Relaxed surfaces of Ba5Sn2O9 (I4/mmm)

Miller indices refer to the conventional cell with roughly a = 4.1 Å, c = 32.1 Å. A slab's termination, or an adsorbate's site, needn't be the most stable one. Unless it was free, the lattice is the bulk crystal's, which may come from another functional.

A (001) slab (5 Ba, 9 O and 2 Sn atoms), relaxed in r2SCAN:
16
Lattice="4.1363 0 0 0 4.1363 0 0 0 29.3004" pbc="T T F"
O 0 0 7.921
Ba 2.068 2.068 8.03
Sn 0 0 9.965
O 2.068 0 9.972
O 0 2.068 9.972
Ba 2.068 2.068 11.944
O 0 0 12.044
Ba 0 0 14.65
O 2.068 2.068 14.65
O 0 0 17.256
Ba 2.068 2.068 17.356
Sn 0 0 19.335
O 2.068 0 19.328
O 0 2.068 19.328
Ba 2.068 2.068 21.271
O 0 0 21.379
